Relaxed surfaces of BaCu2Sb2 (P4/nmm)

Miller indices refer to the conventional cell with roughly a = 4.6 Å, c = 10.8 Å. A slab's termination, or an adsorbate's site, needn't be the most stable one. Unless it was free, the lattice is the bulk crystal's, which may come from another functional.

A (112) slab (8 Ba, 16 Cu and 16 Sb atoms), relaxed in r2SCAN+rVV10:
40
Lattice="6.6027 0 0 0 12.5313 0 0 0 25.6147" pbc="T T F"
Sb 0 10.839 7.938
Sb 1.689 2.57 8.429
Sb 4.914 2.57 8.429
Cu 0 4.45 8.393
Ba 3.301 11.902 8.378
Ba 3.301 5.897 8.631
Cu 1.316 8.996 9.14
Cu 5.287 8.996 9.14
Cu 0 0.623 9.231
Sb 0 6.805 9.204
Cu 3.301 3.036 10.579
Sb 3.301 9.28 10.726
Sb 1.646 1.049 11.318
Sb 4.956 1.049 11.318
Cu 1.532 7.312 11.323
Cu 5.071 7.312 11.323
Ba 0 4.208 11.53
Ba 0 10.473 11.562
Sb 3.301 5.339 12.042
Cu 3.301 11.594 12.046
Cu 0 1.292 13.568
Sb 0 7.548 13.573
Ba 3.301 2.414 14.052
Ba 3.301 8.678 14.085
Cu 1.77 5.574 14.292
Cu 4.833 5.574 14.292
Sb 1.655 11.837 14.297
Sb 4.948 11.837 14.297
Sb 0 3.606 14.889
Cu 0 9.851 15.035
Sb 3.301 6.081 16.411
Cu 3.301 12.263 16.383
Cu 1.985 3.89 16.475
Cu 4.618 3.89 16.475
Ba 0 6.989 16.984
Ba 0 0.984 17.237
Cu 3.301 8.436 17.221
Sb 1.613 10.316 17.185
Sb 4.99 10.316 17.185
Sb 3.301 2.047 17.676

A (215) slab (14 Ba, 28 Cu and 28 Sb atoms), relaxed in r2SCAN+rVV10:
70
Lattice="10.4398 0 0 0 14.914 0 0 0 25.4922" pbc="T T F"
Sb 5.488 9.873 7.7
Sb 2.495 1.014 8.107
Ba 10.016 14.114 8.145
Sb 1.426 5.168 8.387
Ba 4.685 6.498 8.357
Sb 8.882 10.702 8.351
Cu 0.621 2.73 8.494
Cu 7.52 8.542 8.499
Cu 6.657 11.906 8.695
Cu 3.077 3.32 9.111
Sb 1.61 11.423 9.231
Sb 8.714 2.136 9.403
Cu 9.544 4.585 9.358
Ba 5.592 0.681 9.617
Cu 3.707 9.765 9.664
Cu 7.027 4.068 9.801
Ba 0.478 8.078 9.805
Sb 7.878 6.487 9.93
Cu 2.534 13.914 9.863
Sb 4.563 12.206 10.135
Cu 2.543 5.396 10.768
Sb 7.815 12.887 10.786
Cu 9.91 11.203 10.862
Sb 4.753 3.774 11.032
Cu 8.854 0.415 11.384
Ba 1.463 2.156 11.4
Sb 3.64 7.828 11.427
Ba 6.743 9.511 11.379
Cu 5.799 6.182 11.598
Sb 0.536 13.626 11.563
Cu 8.895 6.939 12.356
Sb 3.614 14.381 12.368
Sb 0.558 5.271 12.649
Cu 5.716 12.748 12.589
Ba 7.927 3.664 12.726
Sb 9.882 9.344 12.843
Ba 2.513 10.952 12.766
Cu 4.724 1.868 12.903
Sb 6.826 0.235 13.124
Cu 1.545 7.676 13.136
Sb 9.904 0.99 13.929
Cu 4.641 8.434 13.894
Ba 3.697 5.105 14.113
Sb 6.8 6.788 14.065
Ba 8.977 12.459 14.092
Cu 1.586 14.201 14.108
Sb 5.687 10.842 14.461
Cu 0.53 3.413 14.63
Sb 2.625 1.729 14.706
Cu 7.897 9.22 14.724
Sb 5.877 2.409 15.357
Cu 7.906 0.702 15.629
Sb 2.562 8.129 15.562
Ba 9.962 6.538 15.687
Cu 3.412 10.548 15.691
Cu 6.733 4.851 15.829
Ba 4.848 13.935 15.876
Cu 0.896 10.031 16.134
Sb 1.726 12.48 16.09
Sb 8.83 3.193 16.261
Cu 7.363 11.296 16.381
Cu 3.783 2.71 16.798
Cu 2.92 6.074 16.993
Cu 9.819 11.886 16.998
Sb 1.558 3.914 17.141
Ba 5.755 8.118 17.135
Sb 9.013 9.448 17.105
Ba 0.424 0.502 17.347
Sb 7.945 13.602 17.385
Sb 4.952 4.743 17.793

A (100) slab (6 Ba, 12 Cu and 12 Sb atoms), relaxed in r2SCAN+rVV10:
30
Lattice="4.6688 0 0 0 10.6507 0 0 0 27.4721" pbc="T T F"
Sb 3.502 5.249 7.692
Sb 1.167 1.257 7.806
Ba 1.167 8.074 7.852
Cu 1.167 3.921 7.974
Cu 3.502 0.195 8.298
Cu 3.502 6.598 10.047
Cu 1.167 0.012 10.17
Ba 3.502 2.634 10.222
Sb 1.167 5.341 10.181
Sb 3.502 9.235 10.287
Sb 1.167 1.335 12.544
Sb 3.502 5.354 12.482
Cu 1.167 4.001 12.597
Ba 1.167 8.057 12.613
Cu 3.502 10.632 12.604
Cu 1.167 0.019 14.868
Ba 3.502 2.594 14.859
Cu 3.502 6.65 14.875
Sb 3.502 9.316 14.929
Sb 1.167 5.297 14.99
Sb 1.167 1.415 17.186
Sb 3.502 5.31 17.291
Ba 1.167 8.017 17.25
Cu 3.502 10.639 17.303
Cu 1.167 4.053 17.425
Cu 1.167 10.456 19.174
Cu 3.502 6.73 19.498
Ba 3.502 2.577 19.62
Sb 3.502 9.393 19.667
Sb 1.167 5.401 19.78

A (110) slab (8 Ba, 16 Cu and 16 Sb atoms), relaxed in r2SCAN+rVV10:
40
Lattice="6.6027 0 0 0 10.6507 0 0 0 29.0055" pbc="T T F"
Ba 0 8.206 7.975
Sb 3.301 9.486 7.973
Cu 3.301 7.004 8.475
Sb 1.64 5.266 9.403
Sb 4.962 5.266 9.403
Cu 2.002 10.382 10.005
Cu 4.601 10.382 10.005
Ba 0 2.533 11.026
Cu 3.301 4.099 11.119
Cu 0 6.59 11.097
Sb 0 9.298 11.223
Sb 3.301 1.508 11.343
Ba 3.301 7.924 11.393
Cu 1.683 0.026 12.804
Cu 4.92 0.026 12.804
Sb 1.632 5.31 12.822
Sb 4.971 5.31 12.822
Sb 0 1.316 14.45
Cu 0 3.954 14.427
Ba 3.301 2.589 14.542
Ba 0 8.062 14.463
Cu 3.301 6.696 14.578
Sb 3.301 9.335 14.556
Sb 1.67 5.341 16.183
Sb 4.933 5.341 16.183
Cu 1.618 10.624 16.202
Cu 4.984 10.624 16.202
Ba 0 2.727 17.612
Sb 0 9.143 17.662
Sb 3.301 1.352 17.783
Cu 3.301 4.06 17.909
Cu 0 6.552 17.887
Ba 3.301 8.117 17.979
Cu 1.3 0.268 19
Cu 5.303 0.268 19
Sb 1.661 5.385 19.602
Sb 4.942 5.385 19.602
Cu 0 3.647 20.53
Sb 0 1.165 21.033
Ba 3.301 2.444 21.03

A (103) slab (8 Ba, 16 Cu and 16 Sb atoms), relaxed in r2SCAN+rVV10:
40
Lattice="4.6688 0 0 0 17.596 0 0 0 25.691" pbc="T T F"
Sb 3.502 6.304 7.767
Sb 1.167 12.137 8.343
Cu 3.502 3.81 8.429
Cu 1.167 14.694 8.359
Ba 1.167 0.77 8.567
Cu 3.502 13.36 8.554
Ba 3.502 9.703 8.714
Sb 3.502 15.906 8.747
Cu 1.167 6.919 9.008
Sb 1.167 4.341 9.17
Sb 3.502 2.377 10.656
Cu 1.167 11.164 10.793
Cu 3.502 17.261 11.014
Sb 1.167 8.49 11.073
Ba 1.167 14.464 11.376
Ba 3.502 5.899 11.463
Cu 1.167 3.162 11.685
Sb 3.502 11.866 11.907
Sb 1.167 0.421 12.177
Cu 3.502 9.256 12.175
Cu 1.167 7.354 13.516
Sb 3.502 16.189 13.514
Sb 1.167 4.744 13.784
Cu 3.502 13.448 14.006
Ba 1.167 10.711 14.228
Ba 3.502 2.146 14.315
Sb 3.502 8.12 14.618
Cu 1.167 16.945 14.677
Cu 3.502 5.446 14.898
Sb 1.167 14.233 15.035
Sb 3.502 12.269 16.521
Cu 3.502 9.691 16.683
Sb 1.167 0.704 16.944
Ba 1.167 6.907 16.977
Cu 1.167 3.25 17.137
Ba 3.502 15.84 17.124
Cu 3.502 1.916 17.332
Sb 3.502 4.472 17.348
Cu 1.167 12.8 17.262
Sb 1.167 10.305 17.924

A (111) slab (16 Ba, 32 Cu and 32 Sb atoms), relaxed in r2SCAN+rVV10:
80
Lattice="11.6291 0 0 -3.7489 12.6622 0 0 0 28.4134" pbc="T T F"
Sb 3.132 2.839 8.025
Sb 2.287 5.659 8.027
Sb 9.301 6.221 8.325
Sb 7.458 12.512 8.307
Ba -0.403 3.327 8.488
Ba -2.093 9.706 8.604
Cu 1.829 0.802 9.15
Cu 0.083 6.653 9.16
Cu 3.719 4.549 9.937
Cu 9.495 0.759 9.984
Cu 8.352 4.549 10.018
Cu 7.594 7.094 10.015
Cu 6.508 10.829 9.982
Cu 1.829 10.869 10.125
Ba 6.016 1.805 10.191
Ba 4.142 8.09 10.174
Sb 4.153 11.546 10.627
Sb 0.626 8.742 10.718
Sb -0.333 12.008 10.717
Sb 6.008 5.237 10.759
Sb 2.504 2.488 11.033
Sb 1.574 5.602 11.037
Sb 9.538 2.823 11.51
Sb 7.696 9.165 11.495
Ba 0.13 0.026 12
Ba -1.761 6.378 12.021
Cu -1.394 9.92 12.075
Cu 0.352 3.543 12.193
Cu 8.368 0.647 12.576
Cu 7.376 3.978 12.624
Cu 6.475 7.015 12.635
Cu 5.498 10.338 12.583
Cu 3.782 1.05 12.9
Cu 1.864 7.513 12.885
Ba 2.215 10.99 13.444
Ba 4.082 4.648 13.502
Sb 6.201 1.819 13.734
Sb 4.316 8.182 13.708
Sb -0.27 8.579 14.159
Sb -1.182 11.653 14.161
Sb 1.565 2.232 14.253
Sb 0.652 5.306 14.254
Sb 7.696 5.703 14.705
Sb 5.811 12.066 14.68
Ba 7.93 9.238 14.912
Ba 9.797 2.895 14.969
Cu 0.349 0.173 15.514
Cu -1.482 6.372 15.529
Cu 7.392 0.576 15.837
Cu 6.514 3.547 15.83
Cu 5.536 6.871 15.779
Cu 4.636 9.908 15.79
Cu 0.031 10.342 16.221
Cu 1.776 3.966 16.339
Ba 4.001 1.197 16.414
Ba 2.143 7.508 16.393
Sb 4.315 4.721 16.918
Sb 2.474 11.062 16.903
Sb -1.191 8.283 17.376
Sb -2.122 11.397 17.38
Sb 0.715 1.878 17.696
Sb -0.243 5.143 17.696
Sb 6.004 8.649 17.654
Sb 7.859 2.339 17.786
Ba 7.87 5.795 18.239
Ba 5.996 12.08 18.222
Cu 10.182 3.016 18.288
Cu 6.266 0.464 18.429
Cu 5.504 3.057 18.431
Cu 4.417 6.792 18.398
Cu 3.66 9.336 18.395
Cu 8.293 9.337 18.477
Cu 2.302 0.421 19.263
Cu 0.299 7.233 19.253
Ba 2.475 4.18 19.809
Ba 0.786 10.558 19.925
Sb 4.554 1.373 20.106
Sb 2.711 7.664 20.088
Sb -1.904 8.226 20.386
Sb -2.75 11.046 20.388

A (214) slab (14 Ba, 28 Cu and 28 Sb atoms), relaxed in r2SCAN+rVV10:
70
Lattice="10.4398 0 0 4.1759 13.5348 0 0 0 26.622" pbc="T T F"
Sb 2.774 8.813 7.794
Ba 14.127 12.443 7.874
Sb 2.462 0.681 7.989
Cu 11.16 10.192 8.219
Cu 11.016 2.32 8.576
Sb 5.559 9.662 8.551
Sb 11.853 4.729 8.753
Ba 4.637 6.08 8.818
Cu 7.5 8.117 9.169
Cu 3.078 2.839 9.251
Sb 8.851 10.29 9.308
Ba 5.565 0.189 9.446
Sb 8.681 1.674 9.443
Cu 6.711 12.026 9.522
Cu 9.516 4.113 9.632
Cu 7.002 3.549 10.024
Cu 3.618 9.207 10.348
Sb 7.844 5.936 10.404
Ba 10.92 7.488 10.461
Sb 12.041 10.99 10.458
Cu 2.541 4.759 11.149
Sb 4.733 3.123 11.22
Sb 4.676 11.53 11.232
Cu 13.069 13.344 11.28
Ba 1.439 1.476 11.394
Cu 9.835 10.509 11.873
Sb 3.654 7.12 12.04
Sb 7.793 12.249 12.032
Cu 5.792 5.46 12.075
Ba 6.761 8.794 12.162
Sb 10.949 12.878 12.801
Cu 4.714 1.042 12.867
Ba 7.906 2.825 12.889
Cu 8.862 6.12 12.875
Sb 10.993 4.436 13.001
Sb 9.887 8.448 13.621
Cu 12.017 6.765 13.747
Ba 12.973 10.059 13.733
Sb 9.931 0.007 13.821
Cu 5.726 11.842 13.755
Ba 3.679 4.09 14.46
Cu 4.647 7.424 14.547
Sb 2.647 0.635 14.59
Sb 6.786 5.764 14.582
Cu 11.044 2.375 14.749
Ba 9.001 11.408 15.228
Cu 11.986 13.075 15.342
Sb 5.764 1.354 15.39
Sb 5.707 9.761 15.402
Cu 7.899 8.125 15.473
Sb 8.839 1.894 16.164
Ba 9.959 5.396 16.161
Sb 2.596 6.948 16.218
Cu 6.821 3.677 16.274
Cu 3.438 9.335 16.598
Cu 11.364 8.771 16.99
Cu 3.729 0.858 17.1
Sb 12.199 11.21 17.179
Ba 4.875 12.695 17.176
Sb 1.589 2.594 17.314
Cu 7.362 10.045 17.371
Cu 2.94 4.767 17.453
Ba 5.803 6.804 17.804
Sb 9.027 8.155 17.869
Cu 9.863 10.564 18.046
Sb 4.881 3.222 18.071
Cu 9.72 2.692 18.403
Sb 7.977 12.203 18.633
Ba 6.752 0.441 18.748
Sb 7.666 4.072 18.828

A (105) slab (12 Ba, 24 Cu and 24 Sb atoms), relaxed in r2SCAN+rVV10:
60
Lattice="4.6688 0 0 0 25.6591 0 0 0 27.2181" pbc="T T F"
Cu 3.502 16.03 8.121
Ba 3.502 0.325 8.208
Sb 1.167 2.704 8.183
Sb 3.502 18.57 8.208
Cu 3.502 3.862 8.612
Cu 1.167 5.21 8.714
Sb 1.167 16.304 9.031
Sb 3.502 6.304 9.347
Cu 1.167 18.848 9.563
Ba 1.167 8.731 9.681
Ba 3.502 21.599 9.881
Sb 3.502 14.201 9.961
Sb 1.167 24.165 10.022
Cu 3.502 11.616 10.183
Cu 1.167 1.21 10.396
Sb 1.167 12.091 11.025
Cu 1.167 14.771 11.278
Cu 3.502 24.671 11.353
Sb 3.502 1.647 11.641
Ba 1.167 4.317 11.605
Ba 3.502 17.39 11.698
Cu 3.502 7.113 11.858
Sb 1.167 20.01 11.903
Sb 3.502 9.836 12.102
Cu 1.167 22.666 12.213
Sb 1.167 7.678 13.123
Cu 1.167 10.451 13.242
Cu 3.502 20.504 13.153
Sb 3.502 23.136 13.515
Ba 3.502 13.194 13.566
Ba 1.167 0.069 13.652
Sb 1.167 15.786 13.703
Cu 3.502 2.812 13.976
Sb 3.502 5.584 14.095
Cu 1.167 18.418 14.065
Cu 3.502 16.256 15.005
Sb 1.167 3.427 15.116
Sb 3.502 18.912 15.315
Cu 1.167 6.15 15.36
Ba 1.167 21.532 15.52
Ba 3.502 8.946 15.613
Sb 1.167 11.616 15.577
Cu 1.167 14.251 15.865
Cu 3.502 24.151 15.94
Sb 3.502 1.172 16.193
Cu 3.502 12.053 16.822
Cu 1.167 1.647 17.035
Sb 3.502 14.757 17.196
Ba 1.167 17.323 17.337
Sb 1.167 24.721 17.257
Ba 3.502 4.532 17.537
Cu 3.502 20.073 17.655
Sb 1.167 6.959 17.871
Sb 3.502 22.618 18.187
Cu 3.502 8.053 18.504
Cu 1.167 9.401 18.607
Sb 3.502 10.558 19.035
Ba 1.167 12.938 19.01
Sb 1.167 20.352 19.01
Cu 1.167 22.892 19.097
